Relaxed crystal structures

LuNpO4 (I41/amd), relaxed in HSE06:
{"group": "I4_1/amd", "origin": 1, "cell": {"a": 5.266, "c": 10.517}, "sites": [["Np", "4a", 0, 0, 0], ["Lu", "4b", 0, 0, 0.5], ["O", "16f", 0.2393, 0.25, 0.125]]}

LuVO4 (I41/a), relaxed in HSE06:
{"group": "I4_1/a", "origin": 2, "cell": {"a": 4.969, "c": 11.052}, "sites": [["V", "4a", 0, 0.25, 0.125], ["Lu", "4b", 0, 0.25, 0.625], ["O", "16f", 0.147, -0.0049, 0.2052]]}

Lu2UHfO8 (I-4m2), relaxed in HSE06:
{"group": "I-4m2", "cell": {"a": 5.202, "c": 10.298}, "sites": [["U", "2a", 0, 0, 0], ["Hf", "2c", 0, 0.5, 0.25], ["Lu", "2b", 0, 0, 0.5], ["Lu", "2d", 0, 0.5, 0.75], ["O", "16j", 0.2351, 0.2484, 0.1243]]}

Lu2UHfO8 (I-4), relaxed in HSE06:
{"group": "I-4", "cell": {"a": 5.212, "c": 10.46}, "sites": [["Lu", "2a", 0, 0, 0], ["Lu", "2c", 0, 0.5, 0.25], ["U", "2b", 0, 0, 0.5], ["Hf", "2d", 0, 0.5, 0.75], ["O", "8g", 0.2323, 0.2684, 0.6399], ["O", "8g", 0.2249, 0.2458, 0.3922]]}

Lu2PaNbO8 (I-4), relaxed in HSE06:
{"group": "I-4", "cell": {"a": 5.255, "c": 10.77}, "sites": [["Lu", "2a", 0, 0, 0], ["Lu", "2c", 0, 0.5, 0.25], ["Pa", "2b", 0, 0, 0.5], ["Nb", "2d", 0, 0.5, 0.75], ["O", "8g", 0.2116, 0.2896, 0.6544], ["O", "8g", 0.2064, 0.2817, 0.401]]}

Lu2PaNpO8 (I-4m2), relaxed in HSE06:
{"group": "I-4m2", "cell": {"a": 5.289, "c": 10.559}, "sites": [["Np", "2a", 0, 0, 0], ["Pa", "2c", 0, 0.5, 0.25], ["Lu", "2b", 0, 0, 0.5], ["Lu", "2d", 0, 0.5, 0.75], ["O", "16j", 0.2408, 0.2484, 0.1242]]}

PbLu2UO8 (I-4m2), relaxed in HSE06:
{"group": "I-4m2", "cell": {"a": 5.257, "c": 10.447}, "sites": [["U", "2a", 0, 0, 0], ["Pb", "2c", 0, 0.5, 0.25], ["Lu", "2b", 0, 0, 0.5], ["Lu", "2d", 0, 0.5, 0.75], ["O", "16j", 0.2388, 0.2445, 0.1221]]}

Lu2UZrO8 (I-4), relaxed in HSE06:
{"group": "I-4", "cell": {"a": 5.215, "c": 10.462}, "sites": [["Lu", "2a", 0, 0, 0], ["Lu", "2c", 0, 0.5, 0.25], ["U", "2b", 0, 0, 0.5], ["Zr", "2d", 0, 0.5, 0.75], ["O", "8g", 0.2325, 0.2674, 0.6394], ["O", "8g", 0.2251, 0.2457, 0.3921]]}

Lu2UTiO8 (I-4), relaxed in HSE06:
{"group": "I-4", "cell": {"a": 5.182, "c": 10.655}, "sites": [["Lu", "2a", 0, 0, 0], ["Lu", "2c", 0, 0.5, 0.25], ["U", "2b", 0, 0, 0.5], ["Ti", "2d", 0, 0.5, 0.75], ["O", "8g", 0.2112, 0.2896, 0.6544], ["O", "8g", 0.1936, 0.2787, 0.4071]]}

Lu2UTiO8 (C2), relaxed in HSE06:
{"group": "I2", "cell": {"a": 5.323, "b": 10.851, "c": 5.085, "beta": 85.79}, "sites": [["Lu", "2a", 0, 0, 0], ["U", "2a", 0, 0.4555, 0], ["Lu", "2b", 0.5, 0.2295, 0], ["Ti", "2b", 0.5, 0.7434, 0], ["O", "4c", 0.3256, 0.6489, 0.2357], ["O", "4c", 0.7887, 0.3267, 0.2661], ["O", "4c", 0.2811, 0.3943, 0.2176], ["O", "4c", 0.8319, 0.5733, 0.265]]}

LuPaZrO6 (C2/c), relaxed in HSE06:
{"group": "C2/c", "cell": {"a": 5.262, "b": 15.706, "c": 5.278, "beta": 89.78}, "sites": [["Pa", "4e", 0, 0.9155, 0.25], ["Lu", "4e", 0, 0.5851, 0.25], ["Zr", "4e", 0, 0.2496, 0.25], ["O", "8f", 0.2424, 0.0004, 0.0136], ["O", "8f", 0.2797, 0.1684, 0.9604], ["O", "8f", 0.2139, 0.1682, 0.4671]]}
